Relaxed surfaces of TiHf2Si2 (P4/mbm)

Miller indices refer to the conventional cell with roughly a = 6.8 Å, c = 3.7 Å. A slab's termination, or an adsorbate's site, needn't be the most stable one. Unless it was free, the lattice is the bulk crystal's, which may come from another functional.

A (201) slab (24 Hf, 24 Si and 12 Ti atoms), relaxed in r2SCAN:
60
Lattice="6.8008 0 0 0 10.0673 0 0 0 28.8013" pbc="T T F"
Si 0.927 1.007 7.451
Si 2.473 6.04 7.451
Hf 2.194 3.293 7.919
Hf 1.207 8.327 7.919
Ti 3.374 0.572 8.296
Ti 0.026 5.605 8.296
Hf 5.654 2.627 8.565
Si 4.273 4.925 8.615
Hf 4.547 7.661 8.565
Si 5.929 9.958 8.615
Si 0.858 3.787 10.059
Si 2.543 8.821 10.059
Hf 1.152 1.02 10.271
Hf 2.248 6.054 10.271
Ti 3.41 3.159 10.593
Ti 6.791 8.193 10.593
Hf 4.62 0.318 11.003
Hf 5.581 5.351 11.003
Si 5.936 2.616 11.284
Si 4.265 7.65 11.284
Si 2.55 1.459 12.508
Si 0.85 6.493 12.508
Hf 1.189 3.742 12.782
Hf 2.211 8.776 12.782
Ti 0.003 0.896 13.164
Ti 3.397 5.93 13.164
Hf 4.571 3.046 13.535
Hf 5.631 8.079 13.535
Si 4.261 0.295 13.769
Si 5.94 5.329 13.769
Si 2.54 4.199 15.032
Si 0.861 9.233 15.032
Hf 2.23 1.449 15.267
Hf 1.17 6.482 15.267
Ti 6.798 3.598 15.638
Ti 3.404 8.632 15.638
Hf 5.612 0.752 16.019
Hf 4.589 5.786 16.019
Si 4.251 3.035 16.293
Si 5.95 8.069 16.293
Si 0.865 1.878 17.517
Si 2.536 6.912 17.517
Hf 2.181 4.177 17.798
Hf 1.219 9.21 17.798
Ti 3.39 1.335 18.208
Ti 0.01 6.369 18.208
Hf 5.649 3.474 18.53
Hf 4.553 8.508 18.53
Si 5.943 0.707 18.742
Si 4.258 5.741 18.742
Hf 1.147 1.867 20.237
Si 0.872 4.603 20.185
Hf 2.253 6.901 20.237
Si 2.528 9.637 20.185
Ti 3.427 3.923 20.506
Ti 6.775 8.956 20.506
Hf 4.607 1.201 20.883
Hf 5.594 6.235 20.883
Si 5.874 3.488 21.35
Si 4.328 8.521 21.35

A (100) slab (32 Hf, 32 Si and 16 Ti atoms), relaxed in r2SCAN:
80
Lattice="7.4229 0 0 0 13.6016 0 0 0 28.6016" pbc="T T F"
Ti 0 10.221 7.659
Ti 3.711 10.221 7.659
Si 0 7.634 8.315
Si 3.711 7.634 8.315
Si 0 0.702 8.401
Si 3.711 0.702 8.401
Hf 1.856 12.444 8.74
Hf 5.567 12.444 8.74
Hf 1.856 5.836 8.845
Hf 5.567 5.836 8.845
Hf 1.856 2.147 9.664
Hf 5.567 2.147 9.664
Hf 1.856 9.038 9.685
Hf 5.567 9.038 9.685
Si 0 4.267 9.987
Si 3.711 4.267 9.987
Si 0 11.082 10.102
Si 3.711 11.082 10.102
Ti 0 6.793 10.915
Ti 3.711 6.793 10.915
Ti 0 13.582 10.946
Ti 3.711 13.582 10.946
Si 0 2.535 11.705
Si 3.711 2.535 11.705
Si 0 9.34 11.77
Si 3.711 9.34 11.77
Hf 1.856 4.576 12.052
Hf 5.567 4.576 12.052
Hf 1.856 11.376 12.112
Hf 5.567 11.376 12.112
Hf 1.856 1.189 13.099
Hf 5.567 1.189 13.099
Hf 1.856 7.993 13.136
Hf 5.567 7.993 13.136
Si 0 5.939 13.44
Si 3.711 5.939 13.44
Si 0 12.743 13.459
Si 3.711 12.743 13.459
Ti 0 3.402 14.271
Ti 3.711 3.402 14.271
Ti 0 10.2 14.331
Ti 3.711 10.2 14.331
Si 0 0.859 15.142
Si 3.711 0.859 15.142
Si 0 7.663 15.162
Si 3.711 7.663 15.162
Hf 1.856 5.609 15.465
Hf 5.567 5.609 15.465
Hf 1.856 12.413 15.502
Hf 5.567 12.413 15.502
Hf 1.856 2.226 16.49
Hf 5.567 2.226 16.49
Hf 1.856 9.025 16.55
Hf 5.567 9.025 16.55
Si 0 4.261 16.832
Si 3.711 4.261 16.832
Si 0 11.066 16.897
Si 3.711 11.066 16.897
Ti 0 0.02 17.656
Ti 3.711 0.02 17.656
Ti 0 6.809 17.687
Ti 3.711 6.809 17.687
Si 0 2.519 18.5
Si 3.711 2.519 18.5
Si 0 9.335 18.615
Si 3.711 9.335 18.615
Hf 1.856 4.564 18.916
Hf 5.567 4.564 18.916
Hf 1.856 11.455 18.937
Hf 5.567 11.455 18.937
Hf 1.856 7.766 19.756
Hf 5.567 7.766 19.756
Hf 1.856 1.158 19.861
Hf 5.567 1.158 19.861
Si 0 12.9 20.201
Si 3.711 12.9 20.201
Si 0 5.967 20.287
Si 3.711 5.967 20.287
Ti 0 3.381 20.943
Ti 3.711 3.381 20.943

A (210) slab (32 Hf, 32 Si and 16 Ti atoms), relaxed in r2SCAN with the first 32 atoms held:
80
Lattice="7.4229 0 0 0 15.2071 0 0 0 26.7019" pbc="T T F"
Hf 1.856 1.585 11.135
Hf 5.567 1.585 11.135
Si 0 3.411 11.743
Si 3.711 3.411 11.743
Si 0 14.823 11.757
Si 3.711 14.823 11.757
Ti 0 12.166 12.127
Ti 3.711 12.166 12.127
Si 0 5.713 12.511
Si 3.711 5.713 12.511
Si 0 9.508 12.497
Si 3.711 9.508 12.497
Hf 1.856 7.539 13.119
Hf 5.567 7.539 13.119
Ti 0 1.521 13.648
Ti 3.711 1.521 13.648
Hf 1.856 14.215 13.583
Hf 5.567 14.215 13.583
Hf 1.856 4.034 13.712
Hf 5.567 4.034 13.712
Hf 1.856 10.71 14.176
Hf 5.567 10.71 14.176
Si 0 8.741 14.799
Si 3.711 8.741 14.799
Si 0 12.535 14.785
Si 3.711 12.535 14.785
Ti 0 6.083 15.168
Ti 3.711 6.083 15.168
Si 0 3.425 15.538
Si 3.711 3.425 15.538
Si 0 14.837 15.552
Si 3.711 14.837 15.552
Hf 1.856 11.305 7.622
Hf 5.567 11.305 7.622
Ti 0 13.69 7.63
Ti 3.711 13.69 7.63
Hf 1.856 0.9 7.732
Hf 5.567 0.9 7.732
Hf 1.856 7.569 8.331
Hf 5.567 7.569 8.331
Si 0 9.513 8.649
Si 3.711 9.513 8.649
Si 0 5.711 8.658
Si 3.711 5.711 8.658
Ti 0 2.992 9.078
Ti 3.711 2.992 9.078
Si 0 0.379 9.464
Si 3.711 0.379 9.464
Si 0 11.818 9.481
Si 3.711 11.818 9.481
Hf 1.856 13.631 10.061
Hf 5.567 13.631 10.061
Hf 1.856 5.095 10.51
Hf 5.567 5.095 10.51
Ti 0 7.619 10.601
Ti 3.711 7.619 10.601
Hf 1.856 10.143 10.662
Hf 5.567 10.143 10.662
Hf 1.856 1.448 16.206
Hf 5.567 1.448 16.206
Ti 0 10.654 16.635
Ti 3.711 10.654 16.635
Hf 1.856 8.128 16.685
Hf 5.567 8.128 16.685
Hf 1.856 13.166 16.79
Hf 5.567 13.166 16.79
Hf 1.856 4.647 17.242
Hf 5.567 4.647 17.242
Si 0 2.675 17.844
Si 3.711 2.675 17.844
Si 0 6.498 17.806
Si 3.711 6.498 17.806
Ti 0 15.199 18.096
Ti 3.711 15.199 18.096
Si 0 8.769 18.623
Si 3.711 8.769 18.623
Si 0 12.504 18.644
Si 3.711 12.504 18.644
Hf 1.856 10.622 18.972
Hf 5.567 10.622 18.972

A (110) slab (24 Hf, 24 Si and 12 Ti atoms), relaxed in r2SCAN with the first 24 atoms held:
60
Lattice="7.4229 0 0 0 9.6178 0 0 0 28.9688" pbc="T T F"
Si 0 2.404 11.851
Si 3.711 2.404 11.851
Hf 1.856 7.213 12.309
Hf 5.567 7.213 12.309
Ti 0 0 13.042
Ti 3.711 0 13.042
Ti 0 4.809 13.042
Ti 3.711 4.809 13.042
Hf 1.856 2.404 13.775
Hf 5.567 2.404 13.775
Si 0 7.213 14.233
Si 3.711 7.213 14.233
Si 0 1.191 15.447
Si 3.711 1.191 15.447
Si 0 3.618 15.447
Si 3.711 3.618 15.447
Hf 1.856 5.542 15.447
Hf 5.567 5.542 15.447
Hf 1.856 8.885 15.447
Hf 5.567 8.885 15.447
Si 0 7.213 16.66
Si 3.711 7.213 16.66
Hf 1.856 2.404 17.118
Hf 5.567 2.404 17.118
Hf 1.856 2.404 7.628
Hf 5.567 2.404 7.628
Ti 0 0.031 8.26
Ti 3.711 0.031 8.26
Ti 0 4.778 8.26
Ti 3.711 4.778 8.26
Hf 1.856 7.213 8.996
Hf 5.567 7.213 8.996
Si 0 2.404 9.437
Si 3.711 2.404 9.437
Hf 1.856 0.729 10.627
Hf 5.567 0.729 10.627
Hf 1.856 4.08 10.627
Hf 5.567 4.08 10.627
Si 0 6.003 10.62
Si 3.711 6.003 10.62
Si 0 8.424 10.62
Si 3.711 8.424 10.62
Ti 0 0.007 17.822
Ti 3.711 0.007 17.822
Ti 0 4.802 17.822
Ti 3.711 4.802 17.822
Hf 1.856 7.213 18.626
Hf 5.567 7.213 18.626
Si 0 2.404 19.026
Si 3.711 2.404 19.026
Si 0 6.009 20.199
Si 3.711 6.009 20.199
Si 0 8.418 20.199
Si 3.711 8.418 20.199
Hf 1.856 0.724 20.28
Hf 5.567 0.724 20.28
Hf 1.856 4.084 20.28
Hf 5.567 4.084 20.28
Si 0 2.404 21.381
Si 3.711 2.404 21.381

A (221) slab (24 Hf, 24 Si and 12 Ti atoms), relaxed in r2SCAN:
60
Lattice="9.6178 0 0 4.8089 8.8445 0 0 0 27.1079" pbc="T T F"
Si 7.046 6.736 7.375
Hf 0.832 0.119 7.799
Hf 7.169 4.271 8.262
Si 8.404 1.778 8.418
Si 5.978 1.751 8.481
Ti 4.837 6.319 8.635
Ti 9.478 6.389 8.579
Hf 12.082 8.217 9.022
Si 11.984 5.505 9.26
Si 2.461 1.243 9.469
Hf 10.307 3.308 9.576
Hf 4.143 3.376 9.583
Hf 7.202 7.412 10.119
Ti 4.836 0.502 10.47
Ti 9.621 0.483 10.523
Si 8.43 4.928 10.546
Si 5.996 4.936 10.594
Hf 7.226 2.459 10.923
Si 2.391 4.275 11.51
Hf 4.042 6.477 11.526
Hf 10.363 6.493 11.47
Si 12.019 8.72 11.555
Hf 2.404 1.669 12.148
Ti 9.622 3.614 12.538
Si 6.008 8.037 12.539
Si 8.438 8.051 12.536
Ti 4.802 3.629 12.561
Hf 7.24 5.581 12.968
Si 7.224 2.97 13.546
Hf 8.894 0.737 13.555
Hf 5.533 0.764 13.553
Si 12.011 7.375 13.562
Hf 11.996 4.764 14.14
Ti 4.816 6.716 14.547
Si 3.61 2.309 14.568
Si 10.798 2.294 14.572
Ti 9.614 6.731 14.57
Hf 7.214 8.676 14.96
Si 7.216 1.625 15.553
Hf 5.576 3.868 15.582
Hf 8.873 3.852 15.637
Si 7.227 6.07 15.598
Hf 12.009 7.886 16.185
Si 3.622 5.409 16.513
Ti 4.806 1.017 16.585
Ti 9.591 0.998 16.637
Si 10.806 5.417 16.562
Hf 2.416 2.933 16.989
Hf 5.475 6.969 17.525
Hf 8.929 7.037 17.531
Si 2.348 0.258 17.638
Si 7.251 4.84 17.847
Hf 7.154 2.128 18.085
Ti 4.781 4.026 18.472
Ti 9.757 3.956 18.529
Si 13.258 8.594 18.627
Si 10.832 8.567 18.69
Hf 12.067 6.074 18.846
Hf 3.976 1.382 19.308
Si 2.572 3.609 19.733

A (111) slab (32 Hf, 32 Si and 16 Ti atoms), relaxed in r2SCAN:
80
Lattice="9.6178 0 0 0 12.1491 0 0 0 26.7526" pbc="T T F"
Si 6.066 0.47 7.552
Si 8.361 0.47 7.552
Hf 7.213 2.875 8.098
Si 7.213 5.591 8.126
Hf 2.405 9 8.147
Si 2.405 11.624 8.19
Hf 0.698 1.472 8.999
Hf 4.11 1.472 8.999
Ti 0.021 10.678 8.988
Ti 4.787 10.678 8.988
Ti 4.865 4.644 9.068
Ti 9.562 4.644 9.069
Hf 5.512 7.519 9.083
Hf 8.915 7.518 9.083
Si 2.404 3.636 9.443
Si 7.213 9.647 9.543
Hf 2.405 6.33 10.019
Hf 7.213 0.183 10.084
Si 5.995 2.647 10.474
Si 8.431 2.647 10.474
Si 1.18 8.754 10.479
Si 3.628 8.755 10.479
Hf 7.213 5.136 10.889
Hf 2.404 11.205 10.902
Si 2.405 1.724 11.152
Si 7.213 7.796 11.183
Ti 0 0.75 11.925
Ti 4.809 0.75 11.925
Hf 0.753 3.8 11.869
Hf 4.056 3.8 11.869
Ti 0.001 6.818 11.904
Ti 4.807 6.818 11.904
Hf 5.565 9.865 11.904
Hf 8.862 9.865 11.904
Si 2.404 5.888 12.625
Si 7.213 11.941 12.68
Hf 2.404 8.533 12.944
Hf 7.213 2.447 12.959
Si 5.993 4.893 13.371
Si 8.434 4.893 13.371
Si 1.184 10.98 13.382
Si 3.625 10.98 13.382
Hf 2.404 1.277 13.794
Hf 7.213 7.341 13.808
Si 2.404 3.932 14.073
Si 7.213 9.986 14.128
Ti 0 2.974 14.828
Ti 4.808 2.974 14.827
Hf 0.756 6.008 14.848
Hf 4.053 6.008 14.848
Ti 4.81 9.055 14.849
Ti 9.616 9.055 14.849
Hf 5.562 12.073 14.883
Hf 8.865 12.073 14.883
Si 7.213 2 15.6
Si 2.404 8.078 15.57
Hf 7.213 4.668 15.85
Hf 2.404 10.737 15.864
Si 1.186 1.077 16.278
Si 3.623 1.077 16.278
Si 5.989 7.119 16.274
Si 8.437 7.119 16.274
Hf 2.404 3.541 16.669
Hf 7.213 9.543 16.734
Si 2.404 6.227 17.21
Si 7.213 0.089 17.31
Hf 0.703 8.355 17.67
Hf 4.106 8.355 17.67
Ti 0.056 11.229 17.684
Ti 4.753 11.229 17.684
Hf 5.507 2.252 17.754
Hf 8.919 2.252 17.754
Ti 4.83 5.196 17.765
Ti 9.596 5.196 17.764
Si 7.213 4.25 18.563
Hf 7.213 6.874 18.606
Si 2.404 10.283 18.627
Hf 2.404 0.849 18.654
Si 1.257 3.254 19.201
Si 3.552 3.254 19.201
